Relaxed structures from a DFT study of Zn on Ga's site in GaN (P63mc)

They can include metastable forms and reference structures, such as a clean host or a free molecule. Learned potentials proposed many of the starting structures, and made any amorphous part.

A periodic cell (Ga149N150Zn, net moment 1 μB), relaxed in HSE06:
300
Lattice="15.9242 0 0 -7.9621 13.7908 0 0 0 15.534" pbc="T T T"
Ga 0.02 1.81 0.02
Ga 9.556 1.839 0
Ga 12.742 1.841 0.004
Ga -1.607 4.629 0.02
Zn 1.672 4.643 0.035
Ga 7.962 4.598 0
Ga 11.143 4.604 0.003
Ga -3.189 7.363 0.001
Ga 9.55 7.356 0
Ga -4.78 10.112 -0.001
Ga -1.595 10.118 0
Ga 4.778 10.113 0
Ga 7.96 10.11 0
Ga -6.365 12.864 0.001
Ga -3.182 12.867 0
Ga 3.185 12.873 0
Ga 6.374 12.865 0.003
N 4.772 4.593 1.95
N 3.178 7.353 1.95
N 0.001 1.835 1.96
N 3.186 1.833 1.953
N 6.37 1.837 1.951
N 9.555 1.839 1.952
N 12.741 1.84 1.954
N -1.596 4.6 1.96
N 1.582 4.591 2.018
N 7.961 4.596 1.952
N 11.146 4.597 1.953
N -3.188 7.356 1.953
N -0.005 7.36 1.953
N 6.365 7.353 1.951
N 9.551 7.354 1.952
N -4.78 10.112 1.953
N -1.595 10.115 1.953
N 1.591 10.115 1.951
N 4.775 10.113 1.952
N 7.959 10.111 1.952
N -6.371 12.869 1.953
N -3.185 12.869 1.953
N 0 12.872 1.952
N 3.185 12.872 1.952
N 6.369 12.87 1.953
Ga 1.597 0.917 2.593
Ga 4.777 0.918 2.588
Ga 7.961 0.919 2.587
Ga 11.146 0.919 2.589
Ga 14.331 0.918 2.594
Ga 0.002 3.679 2.601
Ga 3.174 3.673 2.592
Ga 6.365 3.676 2.586
Ga 9.552 3.677 2.589
Ga 12.737 3.678 2.594
Ga -1.592 6.442 2.593
Ga 1.583 6.429 2.592
Ga 4.769 6.431 2.584
Ga 7.958 6.435 2.587
Ga 11.145 6.437 2.59
Ga -3.186 9.195 2.589
Ga -0.002 9.195 2.588
Ga 3.181 9.191 2.586
Ga 6.366 9.191 2.587
Ga 9.552 9.193 2.589
Ga 7.962 11.95 2.59
Ga -4.777 11.95 2.589
Ga -1.593 11.952 2.589
Ga 1.592 11.952 2.587
Ga 4.775 11.95 2.589
N 1.591 0.917 4.545
N 4.778 0.917 4.542
N 7.962 0.919 4.54
N 11.146 0.919 4.542
N 14.33 0.917 4.544
N 6.369 3.677 4.539
N 9.553 3.677 4.541
N 12.736 3.677 4.544
N -1.595 6.436 4.545
N 4.774 6.434 4.539
N 7.96 6.435 4.54
N 11.145 6.436 4.542
N -3.187 9.194 4.542
N -0.002 9.196 4.542
N 3.184 9.194 4.539
N 6.368 9.193 4.54
N 9.553 9.193 4.542
N -4.778 11.951 4.542
N -1.593 11.952 4.542
N 1.592 11.953 4.54
N 4.776 11.951 4.541
N 7.961 11.95 4.542
N -0.01 3.672 4.555
N 3.187 3.672 4.551
N 1.589 6.441 4.551
Ga -0.002 1.836 5.182
Ga 3.186 1.837 5.18
Ga 6.369 1.838 5.176
Ga 9.553 1.839 5.177
Ga 12.738 1.838 5.179
Ga -1.596 4.597 5.182
Ga 1.59 4.596 5.17
Ga 4.776 4.596 5.177
Ga 7.96 4.596 5.176
Ga 11.144 4.597 5.178
Ga -3.187 7.356 5.178
Ga -0.002 7.358 5.18
Ga 3.183 7.355 5.177
Ga 6.366 7.353 5.175
Ga 9.552 7.355 5.177
Ga -4.779 10.113 5.178
Ga -1.594 10.114 5.177
Ga 1.591 10.113 5.176
Ga 4.775 10.112 5.176
Ga 7.96 10.112 5.177
Ga -6.371 12.869 5.178
Ga -3.185 12.87 5.177
Ga 0 12.871 5.177
Ga 3.184 12.871 5.177
Ga 6.368 12.869 5.178
N -0.001 1.836 7.135
N 3.185 1.836 7.132
N 6.37 1.838 7.129
N 9.554 1.839 7.131
N 12.739 1.839 7.132
N -1.595 4.598 7.135
N 1.591 4.597 7.128
N 4.778 4.597 7.13
N 7.962 4.597 7.129
N 11.145 4.597 7.131
N -3.188 7.356 7.131
N -0.003 7.357 7.132
N 3.185 7.356 7.13
N 6.369 7.355 7.128
N 9.553 7.355 7.13
N -4.779 10.113 7.13
N -1.594 10.114 7.13
N 1.592 10.114 7.129
N 4.777 10.113 7.129
N 7.961 10.112 7.13
N -6.371 12.869 7.131
N -3.186 12.87 7.13
N 0 12.872 7.13
N 3.185 12.872 7.131
N 6.369 12.87 7.131
Ga 1.593 0.917 7.765
Ga 4.778 0.918 7.765
Ga 7.962 0.919 7.766
Ga 11.146 0.919 7.766
Ga 14.331 0.918 7.767
Ga 0 3.678 7.763
Ga 3.184 3.677 7.761
Ga 6.369 3.677 7.764
Ga 9.553 3.678 7.766
Ga 12.737 3.678 7.767
Ga -1.595 6.438 7.765
Ga 1.592 6.436 7.761
Ga 4.777 6.436 7.763
Ga 7.96 6.435 7.765
Ga 11.145 6.436 7.766
Ga -3.186 9.194 7.766
Ga -0.001 9.196 7.765
Ga 3.184 9.194 7.764
Ga 6.368 9.193 7.765
Ga 9.553 9.193 7.766
Ga -4.778 11.951 7.766
Ga -1.593 11.952 7.765
Ga 1.592 11.952 7.765
Ga 4.776 11.951 7.766
Ga 7.961 11.951 7.766
N 1.593 0.917 9.717
N 4.779 0.918 9.717
N 7.963 0.92 9.719
N 11.147 0.92 9.72
N 14.331 0.919 9.72
N 0 3.678 9.719
N 3.186 3.676 9.715
N 6.371 3.676 9.717
N 9.555 3.678 9.72
N 12.738 3.678 9.72
N -1.595 6.438 9.716
N 1.592 6.438 9.715
N 4.778 6.436 9.715
N 7.961 6.435 9.719
N 11.146 6.436 9.72
N -3.186 9.194 9.719
N -0.001 9.197 9.717
N 3.184 9.196 9.717
N 6.369 9.194 9.719
N 9.553 9.193 9.719
N -4.777 11.951 9.719
N -1.592 11.952 9.718
N 1.593 11.953 9.719
N 4.777 11.952 9.72
N 7.961 11.951 9.72
Ga 0.002 1.837 10.346
Ga 3.186 1.837 10.35
Ga -1.593 4.6 10.346
Ga 1.597 4.6 10.348
Ga 4.778 4.597 10.35
Ga -0.001 7.358 10.35
Ga 3.185 7.356 10.35
Ga 6.37 1.838 10.354
Ga 9.554 1.839 10.355
Ga 12.739 1.839 10.355
Ga 7.961 4.597 10.354
Ga 11.146 4.598 10.355
Ga -3.186 7.357 10.354
Ga 6.368 7.354 10.354
Ga 9.553 7.355 10.355
Ga -4.778 10.113 10.354
Ga -1.593 10.114 10.354
Ga 1.592 10.114 10.354
Ga 4.776 10.113 10.354
Ga 7.961 10.112 10.355
Ga -6.369 12.87 10.354
Ga -3.185 12.871 10.354
Ga 0 12.872 10.354
Ga 3.185 12.872 10.355
Ga 6.37 12.871 10.355
N 0.004 1.836 12.302
N 3.186 1.832 12.298
N 6.37 1.838 12.307
N 9.556 1.839 12.309
N 12.742 1.841 12.31
N -1.593 4.602 12.302
N 1.598 4.6 12.302
N 4.78 4.598 12.299
N 7.963 4.597 12.308
N 11.149 4.598 12.309
N -3.187 7.356 12.308
N -0.006 7.36 12.298
N 3.187 7.358 12.299
N 6.368 7.355 12.308
N 9.553 7.354 12.308
N -4.779 10.112 12.308
N -1.594 10.115 12.306
N 1.592 10.114 12.307
N 4.777 10.115 12.308
N 7.96 10.113 12.308
N -6.37 12.869 12.308
N -3.185 12.869 12.306
N 0 12.872 12.308
N 3.186 12.873 12.309
N 6.371 12.873 12.309
Ga 1.598 0.917 12.941
Ga 4.777 0.918 12.944
Ga 7.962 0.92 12.943
Ga 11.148 0.921 12.943
Ga 14.336 0.922 12.94
Ga 0.009 3.683 12.906
Ga 3.192 3.671 12.944
Ga 6.368 3.677 12.942
Ga 9.555 3.678 12.942
Ga 12.743 3.68 12.94
Ga -1.592 6.442 12.941
Ga 1.59 6.446 12.944
Ga 4.773 6.434 12.941
Ga 7.96 6.435 12.943
Ga 11.146 6.437 12.944
Ga -3.186 9.196 12.943
Ga -0.002 9.195 12.944
Ga 3.184 9.193 12.942
Ga 6.368 9.193 12.943
Ga 9.553 9.193 12.943
Ga -4.776 11.951 12.943
Ga -1.592 11.952 12.943
Ga 1.592 11.953 12.943
Ga 4.777 11.953 12.942
Ga 7.963 11.951 12.944
N 1.599 0.911 14.896
N 4.786 0.905 14.896
N 7.967 0.92 14.897
N 11.153 0.923 14.898
N 14.335 0.922 14.897
N -0.095 3.623 14.855
N 3.226 3.632 14.866
N 6.377 3.675 14.895
N 9.559 3.678 14.897
N 12.743 3.68 14.897
N -1.597 6.446 14.896
N 4.77 6.432 14.895
N 7.959 6.435 14.897
N 11.145 6.438 14.898
N 1.573 6.495 14.866
N -3.188 9.197 14.897
N -0.008 9.209 14.896
N 3.186 9.202 14.895
N 6.368 9.192 14.897
N 9.552 9.193 14.897
N -4.776 11.948 14.897
N 7.963 11.95 14.898
N -1.591 11.953 14.896
N 1.595 11.956 14.897
N 4.779 11.956 14.897
Ga 3.197 1.836 15.532
Ga 6.37 1.836 15.531
Ga 4.772 4.589 15.529
Ga 0.003 7.367 15.532
Ga 3.175 7.355 15.529
Ga 6.363 7.351 15.532
Ga 1.59 10.115 15.531
Ga 0 12.872 15.532

A periodic cell (Ga149N150Zn, charge -1), relaxed in HSE06:
300
Lattice="15.9242 0 0 -7.9621 13.7908 0 0 0 15.534" pbc="T T T"
Zn 1.592 4.597 0.004
Ga 7.963 4.597 -0.001
Ga 11.145 4.597 0
Ga 9.554 7.355 -0.001
Ga -4.778 10.113 -0.001
Ga -1.594 10.114 -0.001
Ga 4.777 10.114 -0.001
Ga 7.962 10.113 -0.001
Ga -3.185 12.87 -0.001
Ga 6.369 12.87 -0.001
N -0.003 1.836 1.953
N 3.186 1.836 1.953
N 6.37 1.838 1.952
N 9.554 1.839 1.953
N 12.738 1.838 1.952
N -1.596 4.596 1.953
N 1.592 4.597 2.034
N 4.78 4.596 1.953
N 7.963 4.597 1.954
N 11.144 4.597 1.954
N -3.186 7.355 1.953
N -0.002 7.358 1.953
N 3.185 7.358 1.953
N 6.37 7.355 1.953
N 9.554 7.356 1.954
N -4.778 10.113 1.954
N -1.594 10.115 1.954
N 1.592 10.114 1.952
N 4.778 10.115 1.954
N 7.962 10.113 1.954
N -6.37 12.87 1.953
N -3.185 12.869 1.954
N -0.001 12.871 1.953
N 3.184 12.871 1.953
N 6.368 12.869 1.954
Ga 1.592 0.926 2.582
Ga 4.773 0.922 2.584
Ga 7.96 0.92 2.586
Ga 11.148 0.92 2.586
Ga 14.335 0.922 2.584
Ga 0.011 3.684 2.584
Ga 3.172 3.684 2.584
Ga 6.365 3.679 2.584
Ga 9.554 3.678 2.588
Ga 12.743 3.679 2.584
Ga -1.587 6.432 2.582
Ga 1.592 6.422 2.584
Ga 4.771 6.432 2.582
Ga 7.96 6.435 2.587
Ga 11.148 6.435 2.587
Ga -3.185 9.193 2.587
Ga 0 9.189 2.584
Ga 3.184 9.189 2.584
Ga 6.368 9.193 2.587
Ga 9.554 9.194 2.588
Ga -4.778 11.953 2.587
Ga -1.593 11.952 2.588
Ga 1.592 11.95 2.586
Ga 4.777 11.952 2.588
Ga 7.962 11.953 2.587
N 1.592 0.918 4.541
N 4.779 0.917 4.541
N 7.962 0.919 4.541
N 11.146 0.919 4.541
N 14.329 0.917 4.541
N 6.372 3.677 4.541
N 9.554 3.677 4.542
N 12.736 3.677 4.541
N -1.594 6.436 4.541
N 4.777 6.436 4.541
N 7.962 6.436 4.542
N 11.146 6.436 4.542
N -3.186 9.194 4.542
N -0.002 9.197 4.541
N 3.185 9.197 4.541
N 6.37 9.194 4.542
N 9.554 9.194 4.542
N -4.778 11.951 4.542
N -1.593 11.952 4.542
N 1.592 11.953 4.541
N 4.776 11.952 4.542
N 7.961 11.951 4.542
N -0.01 3.672 4.552
N 3.193 3.672 4.553
N 1.592 6.446 4.553
Ga -0.002 1.839 5.176
Ga 3.185 1.839 5.176
Ga 6.368 1.839 5.175
Ga 9.554 1.838 5.176
Ga 12.739 1.839 5.175
Ga -1.593 4.596 5.176
Ga 1.592 4.597 5.16
Ga 4.777 4.596 5.176
Ga 7.961 4.596 5.176
Ga 11.147 4.596 5.176
Ga -3.184 7.354 5.175
Ga 0 7.355 5.176
Ga 3.183 7.355 5.176
Ga 6.367 7.354 5.175
Ga 9.554 7.355 5.177
Ga -4.778 10.113 5.177
Ga -1.592 10.113 5.176
Ga 1.592 10.112 5.175
Ga 4.776 10.113 5.176
Ga 7.961 10.113 5.177
Ga -6.37 12.873 5.175
Ga -3.185 12.872 5.176
Ga 0 12.871 5.176
Ga 3.184 12.871 5.176
Ga 6.369 12.872 5.176
N -0.001 1.836 7.131
N 3.185 1.836 7.131
N 6.37 1.838 7.129
N 9.554 1.838 7.13
N 12.738 1.838 7.129
N -1.596 4.598 7.131
N 1.592 4.597 7.123
N 4.779 4.598 7.131
N 7.962 4.597 7.13
N 11.145 4.597 7.13
N -3.187 7.356 7.129
N -0.003 7.357 7.131
N 3.186 7.357 7.131
N 6.371 7.356 7.129
N 9.554 7.355 7.131
N -4.778 10.113 7.131
N -1.594 10.114 7.13
N 1.592 10.114 7.129
N 4.777 10.114 7.13
N 7.962 10.113 7.131
N -6.37 12.87 7.129
N -3.185 12.87 7.13
N 0 12.871 7.13
N 3.184 12.871 7.13
N 6.369 12.87 7.13
Ga 1.592 0.919 7.764
Ga 4.776 0.92 7.766
Ga 7.961 0.92 7.767
Ga 11.147 0.92 7.767
Ga 14.331 0.92 7.766
Ga 0.001 3.679 7.761
Ga 3.182 3.679 7.761
Ga 6.369 3.678 7.766
Ga 9.554 3.678 7.766
Ga 12.739 3.678 7.766
Ga -1.593 6.436 7.764
Ga 1.592 6.433 7.761
Ga 4.777 6.436 7.764
Ga 7.961 6.436 7.766
Ga 11.147 6.436 7.766
Ga -3.185 9.193 7.766
Ga 0 9.193 7.766
Ga 3.184 9.193 7.766
Ga 6.369 9.193 7.766
Ga 9.554 9.194 7.766
Ga -4.778 11.952 7.766
Ga -1.593 11.952 7.766
Ga 1.592 11.951 7.767
Ga 4.777 11.952 7.766
Ga 7.962 11.952 7.766
N 1.592 0.917 9.715
N 4.778 0.918 9.717
N 7.962 0.919 9.72
N 11.146 0.919 9.72
N 14.33 0.918 9.717
N -0.001 3.677 9.713
N 3.184 3.677 9.713
N 6.371 3.677 9.717
N 9.554 3.677 9.719
N 12.737 3.677 9.717
N -1.595 6.437 9.715
N 1.592 6.436 9.713
N 4.778 6.437 9.715
N 7.962 6.436 9.719
N 11.146 6.436 9.719
N -3.186 9.194 9.719
N -0.001 9.196 9.717
N 3.184 9.196 9.717
N 6.369 9.194 9.719
N 9.554 9.194 9.72
N -4.778 11.952 9.719
N -1.593 11.952 9.719
N 1.592 11.952 9.72
N 4.777 11.952 9.719
N 7.961 11.952 9.719
Ga 0 1.84 10.354
Ga 3.183 1.84 10.354
Ga 6.368 1.839 10.357
Ga 9.554 1.839 10.357
Ga 12.74 1.84 10.357
Ga -1.591 4.597 10.354
Ga 1.592 4.597 10.361
Ga 4.775 4.597 10.354
Ga 7.96 4.596 10.356
Ga 11.147 4.596 10.356
Ga -3.184 7.354 10.357
Ga 0 7.354 10.354
Ga 3.183 7.354 10.354
Ga 6.367 7.354 10.357
Ga 9.554 7.354 10.356
Ga -4.777 10.114 10.356
Ga -1.592 10.112 10.356
Ga 1.592 10.112 10.357
Ga 4.776 10.112 10.356
Ga 7.961 10.114 10.356
Ga -6.37 12.873 10.357
Ga -3.186 12.872 10.356
Ga -0.001 12.871 10.357
Ga 3.184 12.871 10.357
Ga 6.369 12.872 10.356
N 0 1.834 12.298
N 3.184 1.834 12.298
N 6.369 1.839 12.309
N 9.554 1.839 12.309
N 12.739 1.839 12.309
N -1.597 4.6 12.298
N 1.592 4.597 12.304
N 4.781 4.6 12.298
N 7.963 4.597 12.307
N 11.145 4.597 12.307
N -3.187 7.356 12.308
N -0.005 7.357 12.298
N 3.189 7.357 12.298
N 6.37 7.356 12.308
N 9.554 7.355 12.309
N -4.778 10.113 12.309
N -1.594 10.114 12.307
N 1.592 10.113 12.309
N 4.777 10.114 12.307
N 7.962 10.113 12.309
N -6.37 12.87 12.308
N -3.185 12.87 12.307
N -0.001 12.871 12.309
N 3.184 12.871 12.309
N 6.369 12.87 12.307
Ga 1.592 0.924 12.945
Ga 4.772 0.922 12.948
Ga 7.96 0.92 12.946
Ga 11.148 0.92 12.946
Ga 14.336 0.922 12.948
Ga 6.365 3.68 12.948
Ga 9.554 3.679 12.946
Ga 12.743 3.68 12.948
Ga -1.589 6.433 12.945
Ga 4.773 6.433 12.945
Ga 7.96 6.435 12.946
Ga 11.148 6.435 12.946
Ga -3.185 9.193 12.946
Ga -0.001 9.189 12.948
Ga 3.185 9.189 12.948
Ga 6.368 9.193 12.946
Ga 9.554 9.194 12.945
Ga 1.592 11.95 12.946
Ga -4.778 11.953 12.946
Ga -1.594 11.951 12.946
Ga 4.778 11.951 12.946
Ga 7.962 11.953 12.946
Ga -0.001 3.677 12.96
Ga 3.185 3.677 12.96
Ga 1.592 6.436 12.96
N 1.592 0.916 14.896
N 4.784 0.905 14.898
N 7.963 0.919 14.898
N 11.145 0.919 14.898
N 14.324 0.905 14.898
N -0.065 3.641 14.872
N 3.248 3.641 14.872
N 6.385 3.679 14.898
N 9.554 3.678 14.898
N 12.723 3.679 14.898
N -1.596 6.437 14.896
N 4.779 6.437 14.896
N 7.963 6.437 14.898
N 11.145 6.437 14.898
N 1.592 6.509 14.872
N -3.188 9.194 14.898
N -0.009 9.207 14.898
N 3.193 9.207 14.898
N 6.371 9.194 14.898
N 9.554 9.194 14.898
N -4.779 11.95 14.898
N 7.962 11.95 14.898
N -1.593 11.952 14.898
N 1.592 11.954 14.898
N 4.777 11.952 14.898
Ga 6.365 1.841 15.529
Ga 9.554 1.839 15.532
Ga 12.742 1.841 15.529
Ga -0.004 1.853 15.526
Ga 3.187 1.853 15.526
Ga -1.582 4.587 15.526
Ga 4.766 4.587 15.526
Ga -3.18 7.352 15.532
Ga 0.013 7.35 15.526
Ga 3.17 7.35 15.526
Ga 6.364 7.352 15.532
Ga 1.592 10.109 15.529
Ga -6.37 12.877 15.532
Ga -0.001 12.871 15.532
Ga 3.185 12.871 15.532

A periodic cell (Ga149N150Zn, net moment 1 μB), relaxed in DD-r2SCAN (18.4% exact exchange):
300
Lattice="15.8551 0 0 -7.9275 13.7309 0 0 0 15.4707" pbc="T T T"
Ga 0.021 1.794 0.024
Ga 3.183 1.828 -0.001
Ga 9.515 1.831 0
Ga 12.687 1.833 0.004
Ga -1.608 4.614 0.024
Zn 1.681 4.633 0.04
Ga 7.928 4.578 0
Ga 11.095 4.583 0.003
Ga -3.176 7.333 0.001
Ga 0.003 7.336 -0.001
Ga 9.509 7.324 0
Ga -4.759 10.068 0
Ga -1.588 10.075 0
Ga 4.757 10.07 0
Ga 7.926 10.066 0
Ga -6.337 12.807 0.001
Ga -3.168 12.811 0
Ga 0.001 12.816 -0.001
Ga 3.172 12.818 0
Ga 6.345 12.81 0.003
N 3.172 1.825 1.946
N 6.342 1.829 1.943
N 9.514 1.831 1.944
N 12.685 1.832 1.946
N 4.751 4.573 1.941
N 7.926 4.576 1.944
N 11.097 4.578 1.945
N -3.174 7.324 1.946
N -0.005 7.328 1.946
N 3.164 7.321 1.941
N 6.337 7.321 1.943
N 9.51 7.322 1.944
N -4.759 10.068 1.945
N -1.588 10.071 1.945
N 1.584 10.071 1.943
N 4.755 10.069 1.944
N 7.925 10.068 1.944
N -6.343 12.813 1.946
N -3.171 12.813 1.945
N 0 12.816 1.944
N 3.171 12.817 1.944
N 6.341 12.815 1.945
N 0.001 1.826 1.953
N -1.59 4.58 1.953
N 1.573 4.57 2.009
Ga 1.591 0.912 2.585
Ga 4.757 0.914 2.578
Ga 7.927 0.916 2.577
Ga 11.098 0.915 2.579
Ga 14.268 0.913 2.584
Ga 0.001 3.662 2.591
Ga 3.16 3.657 2.582
Ga 6.337 3.661 2.575
Ga 9.51 3.662 2.579
Ga 12.681 3.662 2.584
Ga -1.586 6.415 2.585
Ga 1.576 6.402 2.582
Ga 4.748 6.403 2.573
Ga 7.923 6.407 2.577
Ga 11.096 6.409 2.579
Ga -3.173 9.156 2.579
Ga -0.002 9.156 2.578
Ga 3.167 9.151 2.575
Ga 6.339 9.151 2.577
Ga 9.511 9.153 2.578
Ga -4.756 11.899 2.579
Ga -1.586 11.901 2.579
Ga 1.585 11.9 2.577
Ga 4.755 11.898 2.579
Ga 7.927 11.898 2.579
N 1.584 0.913 4.527
N 4.757 0.913 4.523
N 7.928 0.915 4.522
N 11.098 0.916 4.523
N 14.267 0.913 4.526
N -0.01 3.656 4.537
N 3.173 3.657 4.532
N 6.341 3.661 4.521
N 9.512 3.662 4.523
N 12.681 3.661 4.526
N -1.588 6.409 4.527
N 1.582 6.413 4.532
N 4.754 6.407 4.52
N 7.926 6.407 4.522
N 11.096 6.408 4.523
N -3.173 9.154 4.523
N -0.002 9.156 4.523
N 3.17 9.154 4.521
N 6.34 9.153 4.522
N 9.511 9.153 4.523
N -4.757 11.899 4.523
N -1.586 11.901 4.523
N 1.585 11.901 4.522
N 4.755 11.9 4.523
N 7.926 11.899 4.523
Ga 1.583 4.576 5.15
Ga -0.002 1.828 5.162
Ga 3.172 1.829 5.159
Ga 6.341 1.831 5.155
Ga 9.512 1.831 5.157
Ga 12.683 1.83 5.159
Ga -1.589 4.577 5.162
Ga 4.755 4.576 5.155
Ga 7.925 4.577 5.155
Ga 11.095 4.578 5.158
Ga -3.174 7.324 5.158
Ga -0.001 7.326 5.159
Ga 3.169 7.323 5.155
Ga 6.339 7.322 5.154
Ga 9.51 7.323 5.156
Ga -4.758 10.069 5.157
Ga -1.587 10.07 5.156
Ga 1.585 10.07 5.155
Ga 4.755 10.068 5.155
Ga 7.925 10.068 5.156
Ga -6.343 12.813 5.158
Ga -3.171 12.815 5.156
Ga 0 12.816 5.156
Ga 3.17 12.815 5.157
Ga 6.341 12.813 5.158
N -0.001 1.829 7.106
N 3.171 1.828 7.103
N 6.342 1.83 7.099
N 9.513 1.831 7.101
N 12.683 1.831 7.103
N -1.588 4.578 7.106
N 1.584 4.577 7.099
N 4.757 4.577 7.1
N 7.927 4.577 7.1
N 11.097 4.577 7.102
N -3.174 7.324 7.102
N -0.003 7.325 7.103
N 3.171 7.325 7.1
N 6.341 7.323 7.099
N 9.511 7.323 7.101
N -4.758 10.069 7.101
N -1.587 10.07 7.101
N 1.585 10.071 7.099
N 4.756 10.07 7.1
N 7.926 10.069 7.101
N -6.343 12.813 7.102
N -3.172 12.814 7.101
N 0 12.816 7.101
N 3.171 12.816 7.101
N 6.341 12.815 7.102
Ga 1.586 0.913 7.733
Ga 4.758 0.914 7.733
Ga 7.927 0.916 7.734
Ga 11.098 0.915 7.735
Ga 14.268 0.914 7.735
Ga 0 3.662 7.732
Ga 3.171 3.661 7.73
Ga 6.342 3.661 7.733
Ga 9.512 3.662 7.735
Ga 12.682 3.662 7.735
Ga -1.588 6.41 7.733
Ga 1.585 6.408 7.73
Ga 4.756 6.408 7.732
Ga 7.926 6.408 7.734
Ga 11.097 6.408 7.735
Ga -3.172 9.155 7.735
Ga -0.001 9.156 7.733
Ga 3.17 9.155 7.733
Ga 6.341 9.153 7.734
Ga 9.512 9.154 7.735
Ga -4.757 11.899 7.735
Ga -1.586 11.9 7.734
Ga 1.585 11.9 7.734
Ga 4.756 11.899 7.735
Ga 7.927 11.899 7.735
N 1.586 0.913 9.677
N 4.759 0.914 9.677
N 7.928 0.916 9.679
N 11.099 0.916 9.681
N 14.269 0.915 9.681
N 0.001 3.662 9.68
N 3.173 3.661 9.675
N 6.344 3.661 9.677
N 9.513 3.662 9.68
N 12.683 3.662 9.681
N -1.588 6.41 9.677
N 1.585 6.41 9.675
N 4.757 6.408 9.675
N 7.927 6.408 9.679
N 11.097 6.408 9.68
N -3.172 9.155 9.679
N 0 9.157 9.677
N 3.171 9.156 9.677
N 6.341 9.154 9.679
N 9.512 9.154 9.68
N -4.757 11.9 9.679
N -1.585 11.901 9.678
N 1.586 11.901 9.679
N 4.757 11.901 9.68
N 7.927 11.9 9.68
Ga 0.002 1.828 10.304
Ga 3.173 1.829 10.308
Ga 6.342 1.831 10.312
Ga 9.513 1.831 10.313
Ga 12.684 1.831 10.313
Ga -1.587 4.581 10.304
Ga 1.591 4.58 10.305
Ga 4.758 4.578 10.308
Ga 7.927 4.577 10.312
Ga 11.097 4.578 10.313
Ga -3.172 7.325 10.313
Ga -0.001 7.326 10.308
Ga 3.172 7.325 10.308
Ga 6.341 7.323 10.312
Ga 9.511 7.323 10.313
Ga -4.757 10.069 10.313
Ga -1.586 10.071 10.312
Ga 1.585 10.07 10.312
Ga 4.756 10.069 10.312
Ga 7.926 10.068 10.313
Ga -6.342 12.814 10.313
Ga -3.171 12.815 10.312
Ga 0 12.816 10.313
Ga 3.171 12.816 10.313
Ga 6.342 12.815 10.313
N 3.172 1.824 12.248
N 4.76 4.579 12.249
N -0.006 7.328 12.248
N 3.174 7.326 12.249
N 0.004 1.829 12.252
N 6.343 1.831 12.257
N 9.515 1.832 12.258
N 12.687 1.833 12.26
N -1.586 4.582 12.252
N 1.592 4.581 12.252
N 7.929 4.577 12.257
N 11.101 4.578 12.259
N -3.173 7.325 12.258
N 6.341 7.323 12.257
N 9.512 7.323 12.258
N -4.758 10.069 12.257
N -1.587 10.071 12.256
N 1.585 10.071 12.257
N 4.757 10.071 12.257
N 7.926 10.069 12.258
N -6.342 12.814 12.258
N -3.171 12.814 12.256
N 0.001 12.816 12.257
N 3.172 12.818 12.258
N 6.343 12.818 12.259
Ga 0.011 3.669 12.844
Ga 1.592 0.914 12.889
Ga 4.757 0.914 12.892
Ga 7.928 0.916 12.891
Ga 11.1 0.917 12.891
Ga 14.273 0.917 12.888
Ga 3.179 3.655 12.891
Ga 6.341 3.662 12.89
Ga 9.513 3.662 12.89
Ga 12.687 3.665 12.888
Ga -1.584 6.415 12.889
Ga 1.584 6.419 12.891
Ga 4.753 6.406 12.889
Ga 7.925 6.408 12.891
Ga 11.097 6.41 12.892
Ga -3.171 9.156 12.891
Ga -0.001 9.156 12.892
Ga 3.17 9.154 12.89
Ga 6.34 9.153 12.891
Ga 9.512 9.154 12.891
Ga -4.755 11.899 12.891
Ga -1.585 11.901 12.891
Ga 1.586 11.901 12.891
Ga 4.757 11.901 12.89
Ga 7.928 11.899 12.892
N 1.593 0.906 14.836
N 4.765 0.902 14.835
N 7.932 0.916 14.836
N 11.105 0.919 14.837
N 14.274 0.919 14.837
N -0.107 3.6 14.791
N 3.212 3.616 14.805
N 6.35 3.66 14.834
N 9.518 3.662 14.836
N 12.689 3.664 14.837
N -1.59 6.419 14.836
N 4.75 6.404 14.834
N 7.925 6.408 14.836
N 11.097 6.41 14.837
N 1.566 6.467 14.805
N -3.174 9.158 14.836
N -0.008 9.169 14.835
N 3.173 9.163 14.834
N 6.34 9.153 14.836
N 9.511 9.153 14.836
N -4.755 11.897 14.836
N -1.584 11.902 14.835
N 1.588 11.905 14.836
N 4.759 11.905 14.836
N 7.928 11.898 14.837
Ga 6.343 1.828 15.467
Ga 4.752 4.568 15.465
Ga 3.161 7.325 15.465
Ga 6.335 7.32 15.469
Ga 1.583 10.072 15.467
